Relaxed structures from a DFT study of Si in place of Hf at the 180° domain wall on (100) in polar orthorhombic (Pca21) HfO2

They can include metastable forms and reference structures, such as a clean host or a free molecule. Learned potentials proposed many of the starting structures, and made any amorphous part.

The defect with the wall at one place (Hf63O128Si), relaxed in r2SCAN+rVV10:
192
Lattice="5.0433 5.0175 0 -5.0433 5.0175 0 0.0001 -0.3324 41.897" pbc="T T T"
O -1.244 3.895 0.123
O 3.8 3.896 0.122
O -3.808 6.08 0.511
O 1.236 6.081 0.511
Hf -0.184 2.409 1.143
Hf -0.185 7.427 1.142
Hf -2.666 4.722 1.48
Hf 2.377 4.722 1.48
O -1.005 5.817 2.098
O 4.037 5.817 2.098
O 1.096 3.361 2.501
O 1.096 8.378 2.501
O -1.435 3.386 2.733
O -1.435 8.403 2.732
O -3.46 5.736 3.209
O 1.584 5.736 3.209
Hf -0.188 4.742 3.764
Hf -0.188 9.76 3.764
Hf 2.34 2.378 4.096
Hf 2.34 7.396 4.096
O -0.912 1.386 4.66
O -0.912 6.404 4.66
O 1.073 3.74 5.136
O 1.073 8.758 5.136
O -1.448 3.746 5.343
O 3.595 3.746 5.342
O -3.424 6.401 5.845
O 1.619 6.401 5.845
Hf -0.197 2.373 6.385
Hf -0.197 7.391 6.385
Hf -2.718 4.711 6.715
Hf 2.325 4.711 6.715
O -0.903 5.696 7.257
O 4.14 5.696 7.257
O 1.069 3.338 7.765
O 1.069 8.356 7.765
O -1.456 3.336 7.96
O -1.456 8.353 7.96
O -3.434 5.688 8.465
O 1.609 5.688 8.465
Hf -0.202 4.694 9.002
Hf -0.202 9.712 9.002
Hf 2.313 2.361 9.334
Hf 2.313 7.378 9.334
O -0.927 1.354 9.878
O -0.927 6.371 9.878
O 1.049 3.711 10.382
O 1.049 8.728 10.382
O -1.469 3.707 10.592
O 3.574 3.707 10.591
O -3.46 6.364 11.06
O 1.583 6.364 11.06
Hf -0.217 2.323 11.624
Hf -0.217 7.34 11.623
Hf -2.752 4.688 11.953
Hf 2.291 4.688 11.953
O -0.984 5.686 12.525
O 4.058 5.686 12.525
O 1.042 3.319 12.987
O 1.043 8.336 12.986
O -1.476 3.297 13.227
O -1.477 8.314 13.225
O -3.586 5.737 13.619
O 1.458 5.737 13.619
Hf -0.2 4.647 14.245
Hf -0.2 9.664 14.243
Hf 2.283 2.318 14.57
Hf 2.283 7.335 14.57
O -1.365 5.969 15.232
O 3.679 5.97 15.232
O -3.85 3.771 15.594
O 1.193 3.77 15.596
O -1.308 3.51 15.842
O -1.308 8.526 15.838
O 1.254 1.312 16.204
O 1.253 6.329 16.202
Hf -2.399 4.962 16.86
Hf 2.646 4.962 16.858
Hf 0.084 2.633 17.185
Hf 0.086 7.65 17.183
O -1.569 1.538 17.817
O -1.565 6.553 17.821
O -3.682 3.98 18.201
O 1.361 3.983 18.206
O 3.886 3.958 18.448
O -1.158 3.952 18.462
O 0.878 1.59 18.904
O 0.877 6.607 18.906
Hf -2.407 2.585 19.482
Hf 2.637 2.591 19.475
Hf -4.938 4.96 19.8
Hf 0.103 4.958 19.807
O -1.689 5.944 20.385
O 3.361 5.937 20.378
O -3.688 3.581 20.827
O 1.351 3.571 20.838
O -1.166 3.586 21.091
O -1.164 8.58 21.056
O 0.83 0.919 21.549
O 0.832 5.933 21.543
Hf -2.432 4.932 22.102
Hf 2.617 4.909 22.099
Hf 0.09 2.585 22.444
Hf 0.095 7.596 22.415
O -1.72 1.574 22.967
O -1.679 6.584 23.004
O -3.686 3.918 23.435
O 1.347 3.941 23.473
O 3.882 3.958 23.678
O -1.177 3.882 23.775
O 0.856 1.558 24.142
O 0.8 6.563 24.165
Hf -2.468 2.514 24.716
Hf 2.61 2.591 24.71
Hf -4.875 4.907 25.031
Hf 0.027 4.928 25.125
O -1.788 5.903 25.637
O 3.544 6.028 25.644
O -3.693 3.516 26.002
O 1.283 3.515 26.069
O -1.153 8.55 26.273
O -1.255 3.868 26.639
O 0.99 5.941 26.723
O -3.99 5.849 26.812
Si -2.442 5.12 27.202
Hf 2.701 4.894 27.316
Hf 0.295 7.629 27.61
Hf 0.141 2.578 27.696
O -1.65 6.304 28.128
O -1.547 1.454 28.224
O -3.309 4.013 28.466
O 1.547 3.908 28.679
O -0.95 8.797 28.877
O -0.843 3.663 29.151
O 0.941 6.616 29.342
O 0.963 1.538 29.388
Hf -2.274 7.464 29.898
Hf -2.259 2.519 29.961
Hf -4.786 4.882 30.241
Hf 0.279 4.878 30.281
O -1.53 5.843 30.819
O 3.507 5.835 30.8
O -3.533 3.523 31.256
O 1.528 3.469 31.295
O -0.998 8.496 31.502
O -1.018 3.508 31.618
O 0.962 0.821 32.006
O 1.016 5.861 32.011
Hf -2.279 4.845 32.575
Hf 2.792 4.815 32.551
Hf 0.25 2.5 32.897
Hf 0.247 7.516 32.878
O -1.546 1.48 33.439
O -1.544 6.519 33.431
O -3.538 3.84 33.919
O 1.511 3.857 33.933
O 4.029 3.847 34.136
O -1.024 3.844 34.176
O 0.978 1.481 34.639
O 0.95 6.51 34.641
Hf -2.277 2.467 35.18
Hf -2.268 7.498 35.184
Hf -4.792 4.817 35.509
Hf 0.25 4.817 35.513
O -1.56 5.814 36.064
O 3.487 5.806 36.062
O -3.541 3.449 36.55
O 1.503 3.443 36.556
O -1.02 3.45 36.781
O -1.017 8.467 36.767
O 0.967 0.785 37.242
O 0.976 5.806 37.243
Hf -2.286 4.811 37.803
Hf 2.76 4.81 37.804
Hf 0.242 2.446 38.134
Hf 0.243 7.463 38.132
O -1.525 1.448 38.7
O -1.524 6.468 38.698
O -3.553 3.799 39.167
O 1.491 3.8 39.169
O -1.042 3.827 39.408
O 4.003 3.827 39.403
O 1.064 1.369 39.806
O 1.061 6.388 39.807
Hf -2.321 2.464 40.419
Hf 2.723 2.464 40.419
Hf -4.803 4.779 40.756
Hf 0.24 4.779 40.756
O -1.18 1.107 41.395
O -1.181 6.124 41.396
O 1.298 3.292 41.781
O 1.298 8.31 41.781

The defect with the wall at one place (Hf63O128Si), relaxed in r2SCAN+rVV10:
192
Lattice="5.0433 5.0175 0 -5.0433 5.0175 0 0.0001 -0.3324 41.897" pbc="T T T"
O -1.32 3.874 0.123
O 3.723 3.875 0.122
O -3.889 6.068 0.492
O 1.158 6.068 0.489
Hf -0.245 2.412 1.147
Hf -0.242 7.43 1.145
Hf -2.731 4.737 1.474
Hf 2.31 4.735 1.473
O -1.08 5.839 2.095
O 3.952 5.844 2.095
O 1.025 3.395 2.492
O 1.029 8.411 2.478
O -1.499 3.423 2.746
O -1.5 8.435 2.74
O -3.536 5.789 3.187
O 1.504 5.78 3.189
Hf -0.26 4.793 3.77
Hf 4.786 4.793 3.765
Hf 2.264 2.425 4.093
Hf 2.274 7.428 4.096
O -0.976 1.439 4.666
O -1.007 6.444 4.669
O 1.007 3.799 5.129
O 1.016 8.812 5.086
O -1.513 3.795 5.369
O 3.525 3.813 5.354
O 1.527 6.447 5.83
O -3.52 6.469 5.839
Hf -0.255 2.461 6.406
Hf -0.257 7.481 6.387
Hf -2.767 4.807 6.703
Hf 2.247 4.774 6.726
O -0.974 5.805 7.283
O 4.013 5.827 7.279
O 1.016 8.49 7.656
O 0.995 3.443 7.774
O 3.512 3.431 7.99
O -1.514 3.486 8.03
O -3.522 5.81 8.459
O 1.526 5.801 8.478
Hf -0.262 4.846 9.042
Hf 4.759 4.842 9.001
Hf 2.255 7.497 9.32
Hf 2.27 2.408 9.384
O -0.946 1.56 9.942
O -0.969 6.518 9.895
O 0.839 8.641 10.126
O 0.946 3.74 10.404
O 3.492 3.873 10.603
O -1.738 3.977 10.815
O 1.542 6.434 11.059
O -3.397 6.266 11.156
Hf -0.147 7.561 11.585
Hf -0.3 2.575 11.671
Hf 2.337 4.857 11.967
Si -2.603 5.082 12.082
O -1.054 5.812 12.469
O -3.797 3.833 12.642
O 4.049 5.904 12.559
O 1.145 3.496 13.011
O -1.29 8.496 13.209
O -1.36 3.483 13.275
O -3.255 5.864 13.649
O 1.501 5.988 13.644
Hf -0.174 4.871 14.25
Hf 5.011 4.89 14.155
Hf -2.578 2.479 14.569
Hf 2.429 2.556 14.573
O -0.794 1.518 15.111
O -0.853 6.547 15.134
O -3.872 3.847 15.511
O 1.155 3.923 15.609
O -1.364 3.887 15.839
O 3.69 3.911 15.798
O -3.355 6.554 16.289
O 1.728 6.562 16.326
Hf -0.095 7.568 16.833
Hf -0.1 2.544 16.863
Hf -2.612 4.895 17.183
Hf 2.425 4.872 17.185
O -0.814 0.862 17.721
O -0.813 5.885 17.716
O 1.161 3.52 18.235
O 1.163 8.56 18.201
O -1.359 3.533 18.431
O -1.355 8.54 18.418
O -3.327 5.889 18.929
O 1.711 5.883 18.936
Hf -0.109 4.908 19.472
Hf 4.935 4.905 19.464
Hf -2.631 2.561 19.799
Hf 2.412 2.566 19.806
O -0.813 1.581 20.33
O -0.814 6.599 20.333
O -3.89 3.937 20.837
O 1.152 3.942 20.851
O -1.372 3.939 21.042
O 3.672 3.941 21.037
O 1.695 1.588 21.545
O 1.699 6.609 21.548
Hf -0.117 2.584 22.088
Hf -0.115 7.602 22.087
Hf -2.644 4.916 22.418
Hf 2.398 4.916 22.42
O -0.841 0.905 22.955
O -0.84 5.923 22.954
O 1.134 3.564 23.464
O 1.134 8.584 23.46
O -1.384 3.571 23.672
O 3.659 3.57 23.67
O -3.374 5.931 24.138
O 1.668 5.931 24.139
Hf -0.132 -0.063 24.708
Hf -0.133 4.955 24.709
Hf -2.668 2.589 25.038
Hf 2.375 2.589 25.038
O -0.9 1.592 25.602
O -0.9 6.61 25.602
O -3.917 3.959 26.067
O 1.126 3.959 26.068
O -1.393 3.981 26.305
O 3.65 3.981 26.305
O 1.54 1.54 26.697
O 1.541 6.558 26.697
Hf -0.116 2.632 27.328
Hf -0.116 7.649 27.328
Hf -2.678 4.96 27.656
Hf 2.366 4.96 27.656
O -1.283 1.31 28.309
O -1.284 6.327 28.309
O 1.275 3.506 28.676
O 1.275 8.524 28.676
O -1.226 3.769 28.917
O 3.817 3.769 28.916
O -3.71 5.966 29.28
O 1.333 5.966 29.28
Hf -2.316 2.316 29.942
Hf -2.316 7.334 29.942
Hf -4.876 4.645 30.269
Hf 0.167 4.644 30.269
O -1.489 5.737 30.895
O 3.554 5.737 30.895
O 1.443 3.294 31.286
O 1.443 8.311 31.286
O -1.077 3.319 31.528
O -1.076 8.337 31.528
O -4.09 5.685 31.985
O 0.954 5.685 31.985
Hf -2.325 4.687 32.56
Hf 2.718 4.687 32.56
Hf 0.183 2.319 32.889
Hf 0.183 7.336 32.889
O -1.612 1.341 33.457
O -1.612 6.358 33.457
O -3.61 3.705 33.917
O 1.433 3.705 33.918
O -1.086 3.706 34.137
O 3.957 3.706 34.137
O 0.901 1.348 34.628
O 0.901 6.365 34.628
Hf -2.349 2.361 35.183
Hf -2.349 7.378 35.183
Hf -4.874 4.692 35.508
Hf 0.169 4.692 35.508
O -1.63 5.699 36.059
O 3.413 5.699 36.059
O -3.62 3.341 36.547
O 1.423 3.34 36.548
O -1.103 3.346 36.766
O -1.102 8.364 36.766
O 0.89 0.693 37.231
O 0.89 5.71 37.231
Hf -2.362 4.727 37.802
Hf 2.681 4.727 37.802
Hf 0.165 2.357 38.132
Hf 0.165 7.375 38.131
O -1.606 1.368 38.699
O -1.607 6.386 38.699
O -3.639 3.733 39.155
O 1.404 3.733 39.157
O -1.122 3.755 39.401
O 3.922 3.755 39.4
O 0.988 1.31 39.797
O 0.986 6.327 39.796
Hf -2.408 2.413 40.422
Hf 2.636 2.413 40.422
Hf -4.895 4.737 40.75
Hf 0.149 4.736 40.752
O -1.252 1.081 41.398
O -1.254 6.097 41.398
O 1.226 3.273 41.772
O 1.226 8.293 41.766

The defect with the wall at one place (Hf63O128Si), relaxed in r2SCAN+rVV10:
192
Lattice="5.0433 5.0175 0 -5.0433 5.0175 0 0.0001 -0.3324 41.897" pbc="T T T"
O -1.268 3.901 0.12
O 3.775 3.901 0.12
O -3.832 6.085 0.509
O 1.211 6.085 0.509
Hf -0.208 2.415 1.141
Hf -0.208 7.433 1.141
Hf -2.689 4.729 1.479
Hf 2.354 4.729 1.479
O -1.028 5.822 2.097
O 4.015 5.822 2.097
O 1.073 3.366 2.5
O 1.073 8.384 2.5
O -1.458 3.392 2.731
O -1.458 8.409 2.731
O -3.482 5.742 3.207
O 1.561 5.742 3.207
Hf -0.209 4.747 3.763
Hf -0.209 9.765 3.763
Hf 2.319 2.384 4.094
Hf 2.319 7.401 4.095
O -0.933 1.392 4.66
O -0.933 6.41 4.66
O 1.053 3.746 5.135
O 1.053 8.763 5.135
O -1.468 3.751 5.342
O 3.576 3.751 5.341
O -3.444 6.407 5.844
O 1.6 6.407 5.844
Hf -0.216 2.379 6.384
Hf -0.216 7.397 6.384
Hf -2.736 4.717 6.714
Hf 2.307 4.717 6.714
O -0.922 5.702 7.256
O 4.121 5.703 7.256
O 1.051 3.344 7.762
O 1.051 8.362 7.762
O -1.474 3.343 7.961
O -1.474 8.359 7.959
O -3.453 5.695 8.463
O 1.591 5.695 8.463
Hf -0.218 4.7 9.001
Hf -0.219 9.718 9.001
Hf 2.296 2.366 9.332
Hf 2.297 7.384 9.333
O -0.944 1.359 9.878
O -0.946 6.375 9.879
O 1.033 3.716 10.379
O 1.034 8.734 10.378
O -1.484 3.711 10.598
O 3.559 3.712 10.592
O -3.478 6.368 11.059
O 1.563 6.367 11.056
Hf -0.23 2.329 11.626
Hf -0.232 7.346 11.623
Hf -2.766 4.695 11.953
Hf 2.274 4.695 11.95
O -1.004 5.697 12.531
O 4.038 5.696 12.525
O 1.028 3.329 12.983
O 1.031 8.343 12.979
O -1.486 3.309 13.242
O -1.49 8.322 13.227
O -3.606 5.743 13.616
O 1.441 5.744 13.616
Hf -0.216 9.669 14.244
Hf -0.213 4.659 14.255
Hf 2.265 2.322 14.564
Hf 2.271 7.337 14.569
O -1.38 5.98 15.244
O 3.669 5.975 15.235
O -3.874 3.766 15.58
O 1.166 3.761 15.589
O -1.335 8.523 15.848
O -1.332 3.526 15.879
O 1.243 1.312 16.197
O 1.235 6.322 16.185
Hf -2.43 4.975 16.872
Hf 2.616 4.954 16.865
Hf 0.063 2.621 17.197
Hf 0.066 7.633 17.169
O -1.584 1.508 17.821
O -1.55 6.516 17.864
O -3.691 3.945 18.165
O 1.343 3.96 18.195
O 3.881 3.957 18.466
O -1.175 3.884 18.562
O 0.918 1.546 18.855
O 0.885 6.542 18.866
Hf -2.46 2.529 19.486
Hf 2.606 2.609 19.478
Hf -4.883 4.945 19.789
Hf 0.017 4.978 19.869
O -1.748 5.962 20.437
O 3.595 6.101 20.462
O 1.306 8.537 20.729
O 1.253 3.546 20.806
O -1.179 8.598 21.054
O -1.28 3.904 21.41
O 0.996 5.982 21.467
O -3.961 5.882 21.562
Si -2.423 5.164 21.986
Hf 2.687 4.934 22.089
Hf 0.122 2.602 22.446
Hf 0.283 7.666 22.37
O -1.636 6.338 22.916
O -1.547 1.477 23.011
O -3.313 4.044 23.218
O 1.536 3.931 23.432
O -0.955 8.829 23.651
O -0.848 3.694 23.913
O 0.958 1.567 24.145
O 0.942 6.644 24.097
Hf -2.268 2.558 24.728
Hf -2.286 7.503 24.668
Hf -4.803 4.924 25.01
Hf 0.264 4.917 25.041
O -1.542 5.88 25.587
O 3.496 5.875 25.574
O -3.55 3.562 26.019
O 1.511 3.511 26.058
O -1.015 8.533 26.271
O -1.034 3.543 26.38
O 0.949 0.862 26.775
O 0.998 5.899 26.777
Hf -2.292 4.882 27.341
Hf 2.776 4.853 27.319
Hf 0.231 7.556 27.645
Hf 0.234 2.54 27.664
O -1.566 1.523 28.203
O -1.563 6.56 28.194
O -3.551 3.879 28.688
O 1.497 3.894 28.702
O -1.035 3.886 28.935
O 4.017 3.889 28.897
O 0.953 1.522 29.414
O 0.928 6.551 29.415
Hf -2.29 2.505 29.942
Hf 2.761 2.517 29.946
Hf -4.81 4.855 30.279
Hf 0.232 4.856 30.283
O -1.591 5.838 30.816
O 3.454 5.831 30.815
O -3.557 3.48 31.323
O 1.487 3.476 31.328
O -1.035 3.477 31.526
O -1.032 8.494 31.514
O 0.926 0.807 32.039
O 0.933 5.827 32.041
Hf -2.298 4.833 32.561
Hf 2.748 4.832 32.563
Hf 0.222 2.499 32.9
Hf 0.223 7.516 32.898
O -1.597 1.506 33.432
O -1.596 6.525 33.431
O -3.563 3.857 33.947
O 1.481 3.859 33.95
O -1.046 3.856 34.139
O 3.998 3.856 34.135
O 0.921 1.5 34.652
O 0.919 6.519 34.653
Hf -2.303 2.483 35.183
Hf 2.741 2.482 35.182
Hf -4.822 4.819 35.513
Hf 0.221 4.818 35.514
O -1.598 5.809 36.057
O 3.446 5.808 36.057
O -3.57 3.447 36.563
O 1.474 3.446 36.563
O -1.047 3.452 36.767
O -1.047 8.469 36.765
O 0.935 0.786 37.245
O 0.936 5.804 37.246
Hf -2.314 4.816 37.802
Hf 2.73 4.815 37.802
Hf 0.216 2.452 38.134
Hf 0.216 7.47 38.134
O -1.556 1.456 38.696
O -1.556 6.474 38.695
O -3.579 3.807 39.172
O 1.464 3.807 39.172
O -1.067 3.833 39.402
O 3.976 3.833 39.401
O 1.033 1.377 39.807
O 1.033 6.395 39.807
Hf -2.348 2.469 40.418
Hf 2.696 2.469 40.418
Hf -4.829 4.783 40.756
Hf 0.214 4.783 40.756
O -1.206 1.112 41.394
O -1.206 6.13 41.394
O 1.273 3.297 41.782
O 1.273 8.315 41.782

The defect with the wall at one place (Hf63O128Si), relaxed in r2SCAN+rVV10:
192
Lattice="5.0433 5.0175 0 -5.0433 5.0175 0 0.0001 -0.3324 41.897" pbc="T T T"
O -1.279 3.888 0.118
O 3.765 3.888 0.118
O -3.84 6.085 0.483
O 1.203 6.085 0.483
Hf -0.187 2.439 1.142
Hf -0.187 7.457 1.142
Hf -2.672 4.769 1.469
Hf 2.371 4.768 1.469
O -1.02 5.865 2.095
O 4.023 5.865 2.095
O 1.088 3.428 2.491
O 1.088 8.446 2.491
O -1.434 3.448 2.73
O -1.434 8.466 2.73
O -3.461 5.82 3.191
O 1.582 5.82 3.191
Hf -0.191 4.828 3.76
Hf 4.853 4.828 3.76
Hf 2.343 2.461 4.091
Hf 2.343 7.478 4.091
O -0.898 1.488 4.655
O -0.898 6.506 4.655
O 1.09 3.851 5.126
O 1.09 8.869 5.126
O -1.438 3.856 5.334
O 3.605 3.857 5.334
O -3.413 6.519 5.841
O 1.63 6.519 5.841
Hf -0.174 2.512 6.381
Hf -0.174 7.53 6.38
Hf -2.69 4.841 6.713
Hf 2.353 4.841 6.713
O -0.881 0.824 7.249
O -0.88 5.841 7.249
O 1.092 3.494 7.76
O 1.093 8.511 7.76
O -1.425 3.494 7.953
O -1.425 8.511 7.951
O -3.39 5.854 8.465
O 1.653 5.854 8.466
Hf -0.171 4.879 8.997
Hf 4.873 4.878 8.997
Hf 2.351 2.534 9.333
Hf 2.352 7.551 9.334
O -0.866 1.559 9.866
O -0.868 6.576 9.865
O -3.942 3.92 10.376
O 1.101 3.92 10.376
O -1.425 3.917 10.575
O 3.618 3.919 10.571
O 1.645 1.57 11.082
O 1.645 6.587 11.082
Hf -0.16 2.572 11.619
Hf -0.161 7.59 11.618
Hf 2.356 4.902 11.949
Hf -2.684 4.903 11.952
O -0.886 0.898 12.492
O -0.88 5.911 12.491
O 1.096 3.56 12.99
O 1.097 8.575 12.989
O -1.419 3.568 13.22
O 3.623 3.563 13.206
O -3.413 5.933 13.674
O 1.634 5.93 13.679
Hf -0.157 4.953 14.248
Hf 4.882 4.951 14.239
Hf -2.69 2.58 14.574
Hf 2.348 2.585 14.569
O -0.931 6.605 15.143
O -0.929 1.585 15.152
O -3.922 3.965 15.579
O 1.118 3.96 15.586
O 3.641 3.986 15.839
O -1.396 3.977 15.872
O 1.514 1.543 16.251
O 1.513 6.564 16.255
Hf -0.126 2.644 16.88
Hf -0.127 7.683 16.86
Hf -2.667 4.987 17.187
Hf 2.378 4.989 17.187
O -1.268 1.34 17.88
O -1.255 6.349 17.852
O 1.257 3.535 18.183
O 1.27 8.552 18.171
O 3.809 3.827 18.476
O -1.255 3.808 18.561
O -3.587 5.937 18.868
O 1.481 5.9 18.895
Hf -2.334 7.408 19.49
Hf -2.337 2.366 19.567
Hf -4.842 4.673 19.809
Hf 0.143 4.711 19.82
O -1.032 6.239 20.468
O -0.999 1.222 20.586
O 1.134 8.082 20.682
O 1.194 3.169 20.8
O -1.258 8.605 21.066
O -1.48 3.766 21.322
O -3.754 5.514 21.524
O 1.129 5.62 21.479
Hf -0.026 7.132 22.18
Hf 2.596 4.593 22.274
Si -2.536 4.677 22.291
Hf 0.039 2.174 22.352
O -1.678 5.934 22.978
O 3.483 6.133 23.078
O -3.426 3.678 23.319
O 1.449 3.522 23.47
O -1.029 8.397 23.67
O -0.945 3.363 23.819
O 0.89 6.238 24.025
O 0.886 1.187 24.088
Hf -2.372 2.232 24.712
Hf -2.399 7.183 24.723
Hf 0.16 4.583 25.015
Hf 0.132 9.585 24.998
O -1.63 5.545 25.582
O 3.394 5.541 25.569
O 1.386 8.249 26.027
O 1.404 3.201 26.069
O -1.138 3.217 26.343
O -1.128 8.22 26.286
O -4.179 5.585 26.745
O 0.889 5.596 26.759
Hf -2.377 4.587 27.331
Hf 2.68 4.58 27.321
Hf 0.145 7.262 27.644
Hf 0.147 2.247 27.654
O -1.661 6.279 28.186
O 3.384 6.269 28.195
O -3.643 3.615 28.684
O 1.402 3.626 28.697
O -1.117 3.623 28.915
O -1.112 8.64 28.895
O 0.869 1.266 29.401
O 0.855 6.292 29.405
Hf -2.375 2.269 29.939
Hf -2.371 7.293 29.939
Hf 0.149 4.607 30.278
Hf 0.148 9.625 30.275
O -1.663 5.608 30.805
O 3.382 5.605 30.805
O 1.415 3.256 31.324
O 1.414 8.277 31.319
O -1.113 3.258 31.518
O -1.112 8.275 31.512
O 0.849 0.598 32.027
O 0.854 5.617 32.029
Hf -2.365 4.643 32.557
Hf 2.68 4.642 32.559
Hf 0.158 2.3 32.895
Hf 0.159 7.317 32.894
O -1.666 6.341 33.424
O 3.377 6.34 33.425
O -3.63 3.684 33.94
O 1.413 3.685 33.942
O -1.105 3.684 34.133
O 3.939 3.683 34.13
O 0.868 1.336 34.644
O 0.867 6.355 34.644
Hf -2.365 2.336 35.178
Hf -2.365 7.353 35.179
Hf -4.881 4.665 35.511
Hf 0.162 4.665 35.512
O -1.643 5.675 36.05
O 3.401 5.675 36.05
O -3.617 3.321 36.558
O 1.426 3.32 36.558
O -1.102 3.326 36.766
O -1.102 8.344 36.765
O 0.885 0.671 37.236
O 0.886 5.689 37.236
Hf -2.355 4.716 37.801
Hf 2.689 4.716 37.801
Hf 0.179 2.35 38.132
Hf 0.179 7.367 38.132
O -1.594 1.358 38.701
O -1.594 6.375 38.701
O -3.621 3.729 39.162
O 1.422 3.729 39.162
O -1.1 3.749 39.401
O 3.943 3.749 39.401
O 1.008 1.312 39.796
O 1.008 6.33 39.796
Hf -2.383 2.409 40.423
Hf 2.66 2.409 40.423
Hf -4.868 4.738 40.749
Hf 0.175 4.738 40.75
O -1.215 1.092 41.408
O -1.215 6.11 41.408
O 1.267 3.29 41.774
O 1.267 8.307 41.774

The defect with the wall at one place (Hf63O128Si), relaxed in r2SCAN+rVV10:
192
Lattice="5.0433 5.0175 0 -5.0433 5.0175 0 0.0001 -0.3324 41.897" pbc="T T T"
O -1.272 3.879 0.119
O 3.771 3.879 0.119
O -3.832 6.062 0.508
O 1.211 6.062 0.508
Hf -0.211 2.389 1.142
Hf -0.211 7.407 1.142
Hf -2.689 4.702 1.481
Hf 2.355 4.702 1.482
O -1.021 5.789 2.099
O 4.022 5.789 2.099
O 1.082 3.328 2.498
O 1.082 8.346 2.498
O -1.451 3.357 2.728
O -1.451 8.375 2.728
O -3.472 5.703 3.209
O 1.571 5.703 3.209
Hf -0.194 4.7 3.765
Hf -0.194 9.718 3.765
Hf 2.34 2.338 4.097
Hf 2.34 7.356 4.097
O -0.91 1.347 4.66
O -0.91 6.364 4.66
O 1.076 3.696 5.136
O 1.076 8.714 5.136
O -1.441 3.701 5.338
O 3.602 3.702 5.338
O -3.41 6.354 5.848
O 1.634 6.354 5.848
Hf -0.186 2.324 6.386
Hf -0.186 7.341 6.386
Hf -2.702 4.661 6.718
Hf 2.341 4.661 6.718
O -0.875 5.635 7.253
O 4.168 5.635 7.253
O 1.091 3.278 7.767
O 1.091 8.296 7.766
O -1.436 8.293 7.95
O -1.436 3.276 7.95
O -3.398 5.624 8.477
O 1.645 5.624 8.477
Hf -0.172 4.627 9.001
Hf -0.171 9.645 9
Hf 2.352 2.296 9.339
Hf 2.352 7.313 9.339
O -0.87 1.303 9.863
O -0.871 6.319 9.863
O 1.09 3.647 10.39
O 1.091 8.665 10.388
O -1.426 3.647 10.57
O 3.617 3.647 10.568
O -3.383 6.307 11.094
O 1.661 6.305 11.093
Hf -0.17 2.262 11.619
Hf -0.169 7.28 11.618
Hf -2.69 4.603 11.957
Hf 2.352 4.602 11.955
O -0.857 5.576 12.483
O 4.182 5.577 12.482
O 1.101 3.217 13.004
O 1.102 8.235 12.998
O -1.425 3.22 13.192
O -1.425 8.234 13.188
O -3.388 5.568 13.71
O 1.653 5.564 13.71
Hf -0.158 4.568 14.238
Hf -0.158 9.585 14.235
Hf 2.361 2.236 14.574
Hf 2.365 7.248 14.575
O -0.863 1.236 15.107
O -0.877 6.246 15.111
O 1.102 3.584 15.62
O 1.107 8.602 15.6
O -1.41 3.576 15.828
O 3.632 3.587 15.815
O -3.39 6.24 16.328
O 1.651 6.231 16.319
Hf -0.154 2.205 16.869
Hf -0.155 7.226 16.859
Hf -2.675 4.548 17.183
Hf 2.355 4.541 17.192
O -0.872 5.545 17.768
O 4.147 5.556 17.754
O 1.12 3.163 18.227
O 1.13 8.196 18.17
O -1.412 8.179 18.444
O -1.394 3.192 18.485
O -3.42 5.506 18.931
O 1.642 5.502 18.945
Hf -0.14 4.527 19.515
Hf -0.167 9.56 19.498
Hf -2.651 7.143 19.791
Hf 2.366 7.21 19.801
O -0.891 6.166 20.425
O -0.896 1.181 20.487
O 0.938 8.341 20.694
O 1.023 3.34 20.843
O 3.588 3.482 21.042
O -1.624 3.64 21.194
O 1.555 6.094 21.436
O -3.37 5.895 21.535
Si -2.513 4.638 22.222
Hf 2.443 4.554 22.239
Hf -0.044 7.152 22.161
Hf 0.022 2.074 22.334
O -1.294 5.474 22.989
O 3.911 5.579 23.034
O -3.568 3.726 23.192
O 1.253 3.547 23.447
O -1.198 8.147 23.713
O -1.139 3.025 23.831
O 0.995 6.199 23.927
O 1.029 1.181 24.045
Hf -0.205 4.632 24.704
Hf -0.147 9.688 24.694
Hf 2.333 7.343 24.947
Hf 2.331 2.35 25.023
O -1.459 5.897 25.645
O 3.56 5.86 25.618
O -3.791 3.768 25.952
O 1.231 3.787 26.036
O -1.273 3.494 26.343
O -1.26 8.512 26.331
O 1.266 6.317 26.634
O 1.254 1.291 26.661
Hf -2.378 4.947 27.327
Hf 2.663 4.949 27.326
Hf 0.125 7.622 27.633
Hf 0.126 2.626 27.653
O -1.513 1.505 28.258
O -1.514 6.519 28.262
O -3.648 3.937 28.64
O 1.402 3.946 28.674
O -1.123 3.924 28.936
O 3.924 3.919 28.928
O 0.932 1.546 29.37
O 0.93 6.561 29.361
Hf -2.353 2.539 29.94
Hf 2.695 2.544 29.945
Hf -4.885 4.912 30.265
Hf 0.163 4.91 30.274
O -1.627 5.894 30.84
O 3.412 5.891 30.836
O -3.623 3.527 31.292
O 1.421 3.523 31.306
O -1.096 3.518 31.527
O -1.095 8.538 31.526
O 0.885 0.854 32.019
O 0.891 5.876 32.018
Hf -2.357 4.864 32.562
Hf 2.689 4.862 32.566
Hf 0.164 2.529 32.895
Hf 0.163 7.547 32.895
O -1.637 1.525 33.436
O -1.637 6.543 33.436
O -3.616 3.875 33.936
O 1.428 3.877 33.94
O -1.099 3.876 34.143
O 3.944 3.876 34.143
O 0.879 1.515 34.642
O 0.878 6.533 34.642
Hf -2.347 2.494 35.184
Hf 2.696 2.494 35.185
Hf -4.864 4.835 35.513
Hf 0.179 4.834 35.514
O -1.634 5.823 36.059
O 3.41 5.823 36.058
O -3.609 3.459 36.558
O 1.434 3.458 36.559
O -1.083 3.461 36.77
O -1.083 8.479 36.769
O 0.907 0.795 37.24
O 0.908 5.813 37.239
Hf -2.346 4.819 37.806
Hf 2.697 4.819 37.806
Hf 0.187 2.456 38.136
Hf 0.187 7.473 38.136
O -1.576 1.452 38.695
O -1.575 6.47 38.695
O -3.599 3.797 39.172
O 1.444 3.798 39.173
O -1.089 3.828 39.405
O 3.955 3.828 39.405
O 1.016 1.366 39.802
O 1.016 6.384 39.802
Hf -2.361 2.454 40.421
Hf 2.683 2.454 40.421
Hf -4.839 4.767 40.76
Hf 0.204 4.767 40.76
O -1.216 1.095 41.395
O -1.216 6.112 41.395
O 1.266 3.277 41.783
O 1.266 8.295 41.782
